Relaxed structures: P-3m1 TiSe2(0001) on P63mc AlN(0001)A

3 cells of TiSe2(0001) on 4 of AlN(0001)A, with [01-10] along [11-20]; the film is strained by +1.0% and +1.0% in the plane and −0.2% along its normal. The learned potential PET-MAD placed the film on the substrate, for up to three pairs of terminations. DFT then relaxed up to 6 Å on each side of the interface, with the rest of the substrate held and the rest of the film rigid, and the same atoms of each slab alone.

The interface (36 Al, 36 N, 12 Se and 6 Ti atoms), relaxed in r2SCAN+rVV10:
90
Lattice="6.2031 0 0 -3.1016 5.3721 0 0 0 44.8" pbc="T T F"
N 1.55 0.866 6.556
N -0.026 3.592 6.556
N 3.122 3.594 6.553
Al -1.552 4.475 7.003
Al 0.213 1.912 7.089
Al 2.885 1.915 7.088
Al 1.548 4.227 7.088
N -0.023 1.776 8.944
N 3.123 1.777 8.942
N 1.55 4.501 8.942
N -1.551 4.476 8.972
Al 1.55 0.866 9.518
Al 4.651 0.894 9.543
Al -0.026 3.595 9.518
Al 3.126 3.595 9.518
N 1.551 0.895 11.415
N 4.652 0.895 11.415
N 0 3.581 11.415
N 3.102 3.581 11.415
Al 0 1.791 12.003
Al 3.102 1.791 12.003
Al -1.551 4.477 12.003
Al 1.551 4.477 12.003
N 0 1.791 13.9
N 3.102 1.791 13.9
N -1.551 4.477 13.9
N 1.551 4.477 13.9
Al 1.551 0.895 14.489
Al 4.652 0.895 14.489
Al 0 3.581 14.489
Al 3.102 3.581 14.489
N 1.551 0.895 16.386
N 4.652 0.895 16.386
N 0 3.581 16.386
N 3.102 3.581 16.386
Al 0 1.791 16.975
Al 3.102 1.791 16.975
Al -1.551 4.477 16.975
Al 1.551 4.477 16.975
N 0 1.791 18.872
N 3.102 1.791 18.872
N -1.551 4.477 18.872
N 1.551 4.477 18.872
Al 1.551 0.895 19.461
Al 4.652 0.895 19.461
Al 0 3.581 19.461
Al 3.102 3.581 19.461
N 1.551 0.895 21.358
N 4.652 0.895 21.358
N 0 3.581 21.358
N 3.102 3.581 21.358
Al 0 1.791 21.947
Al 3.102 1.791 21.947
Al -1.551 4.477 21.947
Al 1.551 4.477 21.947
N 0.006 1.792 23.849
N -1.552 4.46 23.848
N 3.097 1.793 23.855
N 1.548 4.491 23.858
Al 1.548 0.877 24.417
Al 4.657 0.914 24.436
Al 0.005 3.579 24.435
Al 3.091 3.584 24.425
N 1.556 0.838 26.303
N 0.019 3.579 26.343
N 3.069 3.585 26.345
N 4.657 0.945 26.355
Al 3.064 1.785 26.875
Al -1.554 4.429 26.91
Al 1.537 4.52 26.905
Al 0.048 1.784 26.975
N 0.43 1.719 28.772
Se 2.239 1.75 29.252
Se -1.565 3.783 29.292
Se 1.549 5.029 29.301
Ti -0.375 1.714 30.498
Ti 2.719 3.686 31.005
Ti -0.332 5.184 30.986
Se 3.821 1.739 32.191
Se 0.685 0.063 32.31
Se 0.652 3.388 32.318
Se 1.738 1.734 35.339
Se -1.363 3.525 35.339
Se 1.738 5.316 35.339
Ti -0.331 1.722 36.847
Ti 2.771 3.513 36.847
Ti -0.331 5.303 36.847
Se 3.806 1.733 38.351
Se 0.705 3.524 38.351
Se -2.397 5.314 38.351

The strained slab of P-3m1 TiSe2(0001) alone (12 Se and 6 Ti atoms), relaxed in r2SCAN+rVV10:
18
Lattice="6.2031 0 0 -3.1016 5.3721 0 0 0 22.4" pbc="T T F"
Se 1.717 1.728 6.597
Se -1.385 3.519 6.597
Se 1.717 5.309 6.597
Ti -0.343 1.741 8.104
Ti 2.759 3.532 8.105
Ti -0.342 5.322 8.105
Se 3.788 1.731 9.608
Se 0.686 3.521 9.608
Se -2.415 5.312 9.608
Se 1.72 1.73 12.666
Se -1.382 3.521 12.666
Se 1.72 5.311 12.666
Ti -0.349 1.718 14.175
Ti 2.752 3.509 14.175
Ti -0.349 5.299 14.175
Se 3.788 1.729 15.678
Se 0.686 3.52 15.678
Se -2.415 5.31 15.678

The interface (36 Al, 36 N, 12 Se and 6 Ti atoms), relaxed in r2SCAN+rVV10:
90
Lattice="6.2031 0 0 -3.1016 5.3721 0 0 0 46.08" pbc="T T F"
Al -1.546 2.681 6.658
N 4.655 1.018 7.501
N -0.107 3.517 7.503
N 3.211 3.513 7.504
N 1.551 0.893 7.74
Al 1.553 4.474 7.904
Al 0.09 1.737 8.26
Al 3.015 1.736 8.26
Al -1.551 4.574 8.259
N 1.552 4.478 9.92
N -0.014 1.797 10.123
N 3.109 1.798 10.124
N -1.55 4.465 10.121
Al 1.548 0.896 10.676
Al 4.65 0.883 10.659
Al 0.013 3.588 10.658
Al 3.09 3.588 10.66
N 1.551 0.895 12.553
N 4.652 0.895 12.553
N 0 3.581 12.553
N 3.102 3.581 12.553
Al 0 1.791 13.142
Al 3.102 1.791 13.142
Al -1.551 4.477 13.142
Al 1.551 4.477 13.142
N 0 1.791 15.039
N 3.102 1.791 15.039
N -1.551 4.477 15.039
N 1.551 4.477 15.039
Al 1.551 0.895 15.627
Al 4.652 0.895 15.627
Al 0 3.581 15.627
Al 3.102 3.581 15.627
N 1.551 0.895 17.525
N 4.652 0.895 17.525
N 0 3.581 17.525
N 3.102 3.581 17.525
Al 0 1.791 18.113
Al 3.102 1.791 18.113
Al -1.551 4.477 18.113
Al 1.551 4.477 18.113
N 0 1.791 20.011
N 3.102 1.791 20.011
N -1.551 4.477 20.011
N 1.551 4.477 20.011
Al 1.551 0.895 20.599
Al 4.652 0.895 20.599
Al 0 3.581 20.599
Al 3.102 3.581 20.599
N 1.551 0.895 22.497
N 4.652 0.895 22.497
N 0 3.581 22.497
N 3.102 3.581 22.497
Al 0.001 1.795 23.096
Al 3.105 1.788 23.096
Al -1.555 4.476 23.096
Al 1.551 4.477 23.096
N 0.014 1.81 24.99
N 3.109 1.771 24.99
N -1.574 4.483 24.99
N 1.551 4.478 24.977
Al 1.55 0.897 25.543
Al 4.68 0.878 25.607
Al 0.001 3.617 25.606
Al 3.071 3.568 25.607
N 1.55 0.899 27.507
N 4.739 0.993 27.469
N 3.141 3.461 27.468
N -0.128 3.612 27.468
Al 3.155 1.712 27.928
Al 0.044 1.881 27.928
Al -1.65 4.475 27.927
Se 3.566 0.942 30.47
Se 0.509 2.642 30.468
Se -2.538 4.516 30.468
Ti 1.547 4.492 31.946
Ti -1.555 2.702 32.013
Ti 1.546 0.911 32.081
Se 5.653 0.889 33.49
Se 2.576 2.736 33.49
Se -0.49 4.479 33.489
Se 3.611 0.911 36.511
Se 0.51 2.701 36.511
Se -2.592 4.492 36.511
Ti 1.542 0.898 38.019
Ti 4.644 2.689 38.019
Ti 1.542 4.48 38.019
Se -0.524 0.91 39.523
Se 2.578 2.7 39.523
Se -0.524 4.491 39.523
